Relaxed surfaces of Ta8SbSe (Pmma)

Miller indices refer to the conventional cell with roughly a = 4.8 Å, b = 4.8 Å, c = 17.3 Å. A slab's termination, or an adsorbate's site, needn't be the most stable one. Unless it was free, the lattice is the bulk crystal's, which may come from another functional.

A (001) slab (2 Sb, 2 Se and 16 Ta atoms), relaxed in r2SCAN:
20
Lattice="4.7713 0 0 0 4.7821 0 0 0 29.2601" pbc="T T F"
Sb 0 1.196 7.441
Se 2.386 3.587 7.879
Ta 2.386 1.196 9.009
Ta 0 3.587 9.011
Ta 0 1.196 10.584
Ta 2.386 3.587 10.655
Ta 2.386 1.196 12.213
Ta 0 3.587 12.209
Ta 0 1.196 13.841
Ta 2.386 3.587 13.829
Ta 2.386 1.196 15.431
Ta 0 3.587 15.419
Ta 2.386 3.587 17.047
Ta 0 1.196 17.051
Ta 2.386 1.196 18.605
Ta 0 3.587 18.676
Ta 0 1.196 20.249
Ta 2.386 3.587 20.251
Se 2.386 1.196 21.381
Sb 0 3.587 21.819

A (100) slab (6 Sb, 6 Se and 48 Ta atoms), relaxed in r2SCAN:
60
Lattice="4.7713 0 0 0 17.2793 0 0 0 26.8551" pbc="T T F"
Sb 0 6.461 6.615
Se 2.386 11.16 6.74
Ta 0 12.021 7.43
Ta 0 3.833 7.65
Ta 2.386 5.371 7.551
Ta 2.386 13.615 7.562
Ta 2.386 2.376 7.738
Ta 0 15.014 7.693
Ta 2.386 16.624 7.745
Ta 0 0.793 7.766
Sb 0 10.12 9.521
Se 2.386 6.863 9.702
Ta 2.386 11.637 9.69
Ta 0 5.703 9.771
Ta 0 13.242 9.858
Ta 2.386 4.052 9.956
Ta 2.386 14.895 10.002
Ta 2.386 0.832 10.083
Ta 0 2.463 10.059
Ta 0 16.509 10.068
Se 2.386 10.371 12.105
Ta 0 11.474 12.149
Sb 0 7.317 12.208
Ta 2.386 13.142 12.204
Ta 0 0.847 12.319
Ta 2.386 2.566 12.32
Ta 0 4.223 12.288
Ta 2.386 5.825 12.253
Ta 0 14.736 12.275
Ta 2.386 16.435 12.297
Ta 2.386 14.714 14.535
Ta 0 16.433 14.537
Ta 2.386 0.845 14.558
Ta 0 2.544 14.581
Sb 0 9.963 14.647
Ta 2.386 11.454 14.602
Ta 0 13.056 14.567
Ta 2.386 4.138 14.651
Ta 0 5.805 14.706
Se 2.386 6.908 14.75
Ta 0 0.77 16.787
Ta 0 14.816 16.797
Ta 2.386 16.447 16.773
Ta 2.386 2.385 16.853
Ta 2.386 13.227 16.899
Ta 0 4.038 16.997
Ta 0 11.576 17.084
Ta 2.386 5.642 17.166
Se 2.386 10.417 17.153
Sb 0 7.159 17.334
Ta 2.386 0.655 19.11
Ta 2.386 14.904 19.117
Ta 0 16.486 19.089
Ta 0 2.266 19.162
Ta 0 13.446 19.205
Ta 2.386 3.664 19.294
Ta 2.386 11.909 19.304
Ta 0 5.259 19.425
Se 2.386 6.119 20.115
Sb 0 10.818 20.24

A (110) slab (8 Sb, 8 Se and 64 Ta atoms), relaxed in r2SCAN:
80
Lattice="6.7552 0 0 0 17.2793 0 0 0 26.7216" pbc="T T F"
Sb 5.895 10.811 6.748
Se 2.566 10.89 7.079
Ta 2.596 5.03 7.548
Ta 5.837 5.019 7.536
Ta 2.527 2.336 7.699
Ta 5.922 2.334 7.699
Ta 2.4 13.376 7.734
Ta 6.026 13.384 7.739
Ta 2.552 16.581 7.856
Ta 5.898 16.574 7.852
Sb 0.831 6.952 8.726
Se 4.224 6.651 8.923
Ta 0.84 11.558 8.961
Ta 4.252 11.606 8.977
Ta 4.214 14.874 9.24
Ta 0.849 0.843 9.345
Ta 0.845 3.973 9.296
Ta 0.847 14.921 9.292
Ta 4.226 0.833 9.353
Ta 4.224 3.915 9.35
Sb 2.547 9.991 10.655
Se 5.903 10.372 10.687
Ta 2.525 5.762 10.805
Ta 5.919 5.775 10.814
Ta 2.535 13.101 10.796
Ta 5.915 13.163 10.81
Ta 2.549 16.467 10.927
Ta 5.907 16.461 10.93
Ta 2.529 2.485 11.029
Ta 5.928 2.48 11.025
Se 0.853 6.942 12.498
Sb 4.224 7.312 12.493
Ta 0.855 11.437 12.455
Ta 4.229 11.455 12.456
Ta 0.854 14.74 12.512
Ta 4.227 14.737 12.506
Ta 0.85 0.838 12.624
Ta 4.236 0.847 12.629
Ta 0.853 4.152 12.602
Ta 4.233 4.206 12.602
Ta 2.548 13.127 14.119
Ta 5.923 13.073 14.119
Ta 2.55 16.441 14.097
Ta 5.919 16.433 14.093
Ta 2.546 2.539 14.21
Ta 5.929 2.542 14.216
Sb 5.931 9.968 14.229
Se 2.547 10.338 14.224
Ta 2.546 5.843 14.266
Ta 5.926 5.824 14.265
Ta 0.872 14.794 15.693
Ta 4.228 14.8 15.696
Ta 0.851 0.813 15.795
Ta 4.249 0.818 15.791
Ta 4.241 4.116 15.912
Ta 0.865 4.178 15.926
Ta 0.875 11.517 15.916
Ta 4.237 11.504 15.908
Se 4.253 6.907 16.035
Sb 0.853 7.288 16.067
Ta 2.554 2.359 17.43
Ta 2.555 13.306 17.425
Ta 5.932 13.365 17.371
Ta 2.551 16.437 17.376
Ta 5.93 16.446 17.369
Ta 5.941 2.406 17.482
Ta 5.904 5.673 17.745
Ta 2.56 5.721 17.76
Se 5.932 10.628 17.798
Sb 2.57 10.327 17.996
Ta 0.849 0.698 18.865
Ta 4.258 0.705 18.869
Ta 1 3.903 18.987
Ta 4.129 3.895 18.982
Ta 0.873 14.944 19.022
Ta 4.233 14.945 19.023
Ta 0.805 12.249 19.174
Ta 4.319 12.261 19.185
Se 0.834 6.389 19.642
Sb 4.261 6.468 19.973

A (121) slab (10 Sb, 10 Se and 80 Ta atoms), relaxed in r2SCAN:
100
Lattice="10.6882 0 0 -4.2791 17.4107 0 0 0 25.4087" pbc="T T F"
Sb 4.187 4.822 6.509
Ta 2.173 3.224 7.587
Ta 5.471 11.654 7.781
Se -0.183 12.907 7.912
Ta 7.558 1.711 7.979
Ta 2.169 0.307 8.192
Sb 3.044 10.32 8.169
Ta 0.054 4.858 8.327
Ta 3.34 16.169 8.411
Ta -2.099 14.637 8.52
Ta 5.487 3.498 8.573
Ta 3.419 13.106 8.676
Ta -0.001 2.028 8.791
Se 8.482 6.254 8.846
Ta -2.316 11.662 8.832
Ta 5.369 0.415 9.018
Ta 3.26 5.189 9.222
Ta 6.433 16.281 9.213
Ta 1.156 14.707 9.4
Ta 8.494 3.684 9.572
Ta 6.395 13.206 9.648
Ta 3.239 2.18 9.849
Se 6.307 10.302 9.776
Ta 1.163 11.565 9.796
Sb 1.144 6.964 9.886
Ta 8.546 0.577 10.136
Ta 6.421 5.514 10.295
Ta -1.054 16.397 10.271
Ta 1.079 3.959 10.598
Ta 4.282 14.815 10.556
Ta -1.067 13.166 10.669
Sb -1.026 10.084 10.806
Ta 4.213 11.494 10.809
Ta 6.417 2.365 10.869
Ta 1.096 0.729 11.06
Se 4.294 6.844 11.083
Ta -1.053 5.777 11.305
Ta 2.135 16.511 11.306
Ta -3.185 14.885 11.509
Ta 4.28 4.113 11.645
Ta 2.12 13.275 11.699
Ta 9.621 2.539 11.879
Ta 7.472 11.619 11.927
Ta 4.28 0.86 12.07
Se 2.122 10.481 12.078
Sb 7.497 7.388 12.209
Ta 5.358 16.646 12.278
Ta 2.158 5.945 12.415
Ta -0.005 14.986 12.513
Ta 7.478 4.333 12.647
Ta 5.34 13.339 12.762
Ta 2.135 2.687 12.895
Ta -0.028 11.727 12.994
Ta 7.46 1.026 13.131
Sb 5.321 10.284 13.2
Se 0.008 7.191 13.331
Ta -2.15 16.812 13.339
Ta 5.346 6.054 13.481
Ta 3.197 15.134 13.53
Ta 0.01 4.398 13.709
Ta -2.15 13.56 13.764
Ta 5.315 2.787 13.9
Ta -0.005 1.162 14.102
Ta 3.183 11.895 14.103
Se -2.164 10.828 14.326
Ta 1.034 16.943 14.349
Ta 6.401 15.308 14.54
Ta 8.605 6.178 14.599
Sb 3.156 7.589 14.603
Ta 3.197 4.507 14.74
Ta 1.051 13.714 14.811
Ta 8.536 2.857 14.853
Ta 3.184 1.275 15.138
Ta 6.397 12.159 15.114
Ta 4.272 17.095 15.273
Sb 0.986 10.708 15.523
Ta 0.967 6.107 15.613
Se 6.511 7.37 15.632
Ta -1.11 15.492 15.56
Ta 6.423 4.466 15.761
Ta 4.324 13.989 15.837
Ta 0.974 2.966 16.008
Ta 6.385 1.392 16.196
Ta -1.13 12.483 16.187
Ta -3.239 17.257 16.391
Ta 4.446 6.01 16.576
Se 4.336 11.419 16.563
Ta 2.131 15.645 16.618
Ta 9.399 4.566 16.732
Ta -3.357 14.175 16.835
Ta 4.229 3.035 16.888
Ta 9.479 1.503 16.998
Ta 2.076 12.814 17.082
Sb -0.914 7.352 17.24
Ta -0.039 17.365 17.217
Ta 5.26 15.962 17.43
Se 2.313 4.765 17.496
Ta 7.347 6.019 17.627
Ta -0.044 14.448 17.822
Sb -2.057 12.85 18.899
